Relaxed surfaces of PtCoP4 (P21/c)

Miller indices refer to the conventional cell with roughly a = 5.5 Å, b = 5.5 Å, c = 5.5 Å, beta = 90.1°. A slab's termination, or an adsorbate's site, needn't be the most stable one. Unless it was free, the lattice is the bulk crystal's, which may come from another functional.

A (001) slab (4 Co, 16 P and 4 Pt atoms), relaxed in r2SCAN:
24
Lattice="5.5691 0 0 0 5.5684 0 0 0 23.9562" pbc="T T F"
P 3.426 4.781 7.27
P 0.766 3.442 7.806
Pt 5.529 0 7.927
Co 2.752 2.842 7.998
P 2.193 0.707 8.312
P 4.768 2.161 8.422
P 2.146 3.472 10.007
P 4.949 4.973 10.111
Co 0.025 2.917 10.538
Pt 2.777 0.117 10.608
P 0.6 0.849 11.136
P 3.481 2.315 11.292
P 0.697 3.514 12.664
P 3.384 4.98 12.82
Pt 5.562 0.143 13.348
Co 2.81 2.912 13.418
P 2.165 0.855 13.845
P 4.93 2.357 13.949
P 1.984 3.668 15.534
P 4.977 5.122 15.644
Pt 2.745 0.26 16.029
Co 5.536 2.987 15.959
P 3.551 2.387 16.151
P 0.641 1.048 16.686

A (010) slab (4 Co, 16 P and 4 Pt atoms), relaxed in r2SCAN:
24
Lattice="5.5771 0 0 -0.0743 5.5679 0 0 0 23.9192" pbc="T T F"
P 0.59 4.769 7.216
Pt 2.778 0.02 7.909
P 2.001 2.158 7.85
Co 0.018 2.827 7.993
P 5.027 0.683 8.32
P 3.558 3.476 8.385
P 0.592 3.39 10.003
P 2.158 0.7 10.104
Co 2.695 2.773 10.51
Pt 5.547 0.002 10.596
P 3.307 4.834 11.127
P 4.818 2.208 11.254
P 2.029 2.208 12.665
P 0.518 4.834 12.792
Pt 2.758 0.002 13.323
Co 5.484 2.773 13.409
P 4.946 0.7 13.815
P 3.381 3.39 13.916
P 0.769 3.476 15.535
P 2.239 0.683 15.599
Co 2.806 2.827 15.926
Pt 5.567 0.02 16.01
P 4.79 2.158 16.069
P 3.378 4.769 16.704

A (100) slab (4 Co, 16 P and 4 Pt atoms), relaxed in r2SCAN with the first 12 atoms held:
24
Lattice="5.5691 0 0 0 5.5771 0 0 0 23.8164" pbc="T T F"
P 2.207 0.501 9.715
P 0.577 3.289 9.715
Pt 2.785 2.714 10.427
Pt 0 5.503 10.427
P 4.992 2.139 11.139
P 3.362 4.928 11.139
P 2.112 1.999 12.678
P 0.673 4.787 12.678
Co 0 2.677 13.211
Co 2.785 5.466 13.211
P 4.896 0.567 13.743
P 3.457 3.356 13.743
P 2.018 1.907 7.389
P 0.767 4.695 7.389
Co 0.027 2.7 7.721
Co 2.757 5.488 7.721
P 4.864 0.62 8.036
P 3.49 3.409 8.036
P 2.233 0.466 15.324
P 0.551 3.255 15.324
Pt 2.798 2.706 15.9
Pt 5.556 5.495 15.9
P 4.948 2.046 16.668
P 3.406 4.834 16.668

A (11-1) slab (8 Co, 32 P and 8 Pt atoms), relaxed in r2SCAN:
48
Lattice="7.8816 0 0 -3.9877 6.7912 0 0 0 26.5393" pbc="T T F"
P -0.03 2.02 7.74
P 4.025 2.178 7.697
P 1.853 5.881 7.709
P -2.036 5.795 7.995
Co 1.975 1.155 8.449
Co 5.875 1.168 8.45
Pt -0.047 4.507 8.419
Pt 3.82 4.558 8.407
P 1.904 3.299 8.988
P 3.896 1.018 9.659
P -1.213 2.828 9.665
P 2.861 6.377 9.776
P 0.943 0.443 10.343
P 5.01 4.019 10.425
P -0.1 5.776 10.508
P 1.901 3.516 11.154
Pt -0.059 2.276 11.649
Co -2.054 5.671 11.628
Co 1.868 5.675 11.635
Pt 3.879 2.293 11.653
P 5.849 1.051 12.194
P 3.851 5.551 12.817
P 2.742 0.572 12.875
P -1.039 4.088 12.961
P 0.87 5.004 13.578
P 1.076 1.729 13.665
P 3.861 3.541 13.722
P 5.851 1.25 14.345
Pt 3.878 0.025 14.891
Pt 7.821 0.008 14.886
Co 1.885 3.421 14.912
Co 5.844 3.417 14.904
P -2.07 5.576 15.385
P -0.069 3.317 16.032
P 2.703 5.073 16.114
P 2.876 1.858 16.196
P 4.851 2.715 16.763
P -0.077 1.283 16.88
P 1.044 6.264 16.874
P -2.073 5.793 17.551
Co 1.844 1.146 18.09
Co 5.825 1.133 18.089
Pt 3.893 4.535 18.132
Pt -0.122 4.585 18.12
P 1.867 3.297 18.544
P 7.676 0.123 18.842
P 3.848 0.281 18.799
P 5.86 3.211 18.831
